Relaxed surfaces of RbCs2AlIn2Se6 (I4/mcm)

Miller indices refer to the conventional cell with roughly a = 8.5 Å, c = 20.9 Å. A slab's termination, or an adsorbate's site, needn't be the most stable one. Unless it was free, the lattice is the bulk crystal's, which may come from another functional.

A (110) slab with H2O added as an adsorbate (Al4Cs8H2In8ORb4Se24), relaxed in r2SCAN+rVV10 with the first 30 atoms held:
51
Lattice="5.9805 10.3618 0 -11.9666 0 0 0 0 28.3438" pbc="T T F"
Cs 1.346 6.169 7.13
Cs -4.342 9.374 7.13
Rb -4.488 2.59 7.31
Se -7.295 0.754 8.044
Se -1.682 4.427 8.044
Se 4.485 7.771 7.991
Se -11.402 0.913 9.854
In -8.894 1.738 9.896
In -0.082 3.443 9.896
Se 2.425 4.268 9.854
Al -2.992 5.198 9.947
In -5.973 6.852 9.942
In 2.977 8.691 9.942
Al -0.004 10.345 9.947
Se -3.703 0.833 9.987
Se -5.273 4.348 9.987
Se -3.444 7.572 9.95
Se 0.449 7.971 9.95
Se -7.347 0.793 11.782
Se -1.629 4.388 11.782
Se 4.485 7.771 11.876
Cs -1.536 0.888 12.934
Rb -4.488 2.59 12.94
Cs -7.44 4.293 12.934
Cs 1.454 6.068 12.91
Rb -1.498 7.771 12.904
Cs -4.45 9.474 12.91
Se 1.495 2.59 13.968
Se -4.357 5.974 14.062
Se 1.361 9.568 14.062
Al -6.002 0.012 15.875
In -8.977 1.669 15.912
Se -6.447 2.387 15.886
Se -2.54 2.794 15.885
In -0.008 3.511 15.909
Al -2.976 5.172 15.88
Se -0.699 6.02 15.858
Se -2.296 9.525 15.858
Se -8.418 6.096 16.022
In -5.914 6.911 15.952
In 2.918 8.635 15.955
Se 5.422 9.449 16.019
Se -4.288 5.921 17.79
Se 1.29 9.631 17.788
Se 1.49 2.592 17.859
H -4.701 1.835 18.395
H -4.266 3.302 18.382
Rb -1.495 7.779 18.55
Cs -1.669 1.035 18.812
Cs -7.311 4.139 18.807
O -4.487 2.576 18.991

A (110) slab with H2O added as an adsorbate (Al4Cs8H2In8ORb4Se24), relaxed in r2SCAN+rVV10 with the first 30 atoms held:
51
Lattice="5.9805 10.3618 0 -11.9666 0 0 0 0 28.3438" pbc="T T F"
Cs 1.346 6.169 7.13
Cs -4.342 9.374 7.13
Rb -4.488 2.59 7.31
Se -7.295 0.754 8.044
Se -1.682 4.427 8.044
Se 4.485 7.771 7.991
Se -11.402 0.913 9.854
In -8.894 1.738 9.896
In -0.082 3.443 9.896
Se 2.425 4.268 9.854
Al -2.992 5.198 9.947
In -5.973 6.852 9.942
In 2.977 8.691 9.942
Al -0.004 10.345 9.947
Se -3.703 0.833 9.987
Se -5.273 4.348 9.987
Se -3.444 7.572 9.95
Se 0.449 7.971 9.95
Se -7.347 0.793 11.782
Se -1.629 4.388 11.782
Se 4.485 7.771 11.876
Cs -1.536 0.888 12.934
Rb -4.488 2.59 12.94
Cs -7.44 4.293 12.934
Cs 1.454 6.068 12.91
Rb -1.498 7.771 12.904
Cs -4.45 9.474 12.91
Se 1.495 2.59 13.968
Se -4.357 5.974 14.062
Se 1.361 9.568 14.062
Se -0.719 5.993 15.796
Al -5.977 0.01 15.923
In -8.954 1.659 15.91
Se -6.435 2.39 15.933
Se -2.57 2.776 15.903
In -0.051 3.486 15.865
Al -3.003 5.159 15.897
In 2.954 8.665 15.913
Se -2.272 9.512 15.945
Se -8.396 6.125 15.97
In -5.872 6.935 15.967
Se 5.456 9.471 15.991
Se 1.461 2.616 17.838
Se -4.283 5.942 17.807
Se 1.362 9.589 17.79
H 1.749 6.51 18.246
H 1.325 5.077 18.527
Rb -1.249 7.543 18.635
Cs -1.64 0.987 18.752
Cs -7.411 4.297 18.777
O 1.414 5.946 18.96
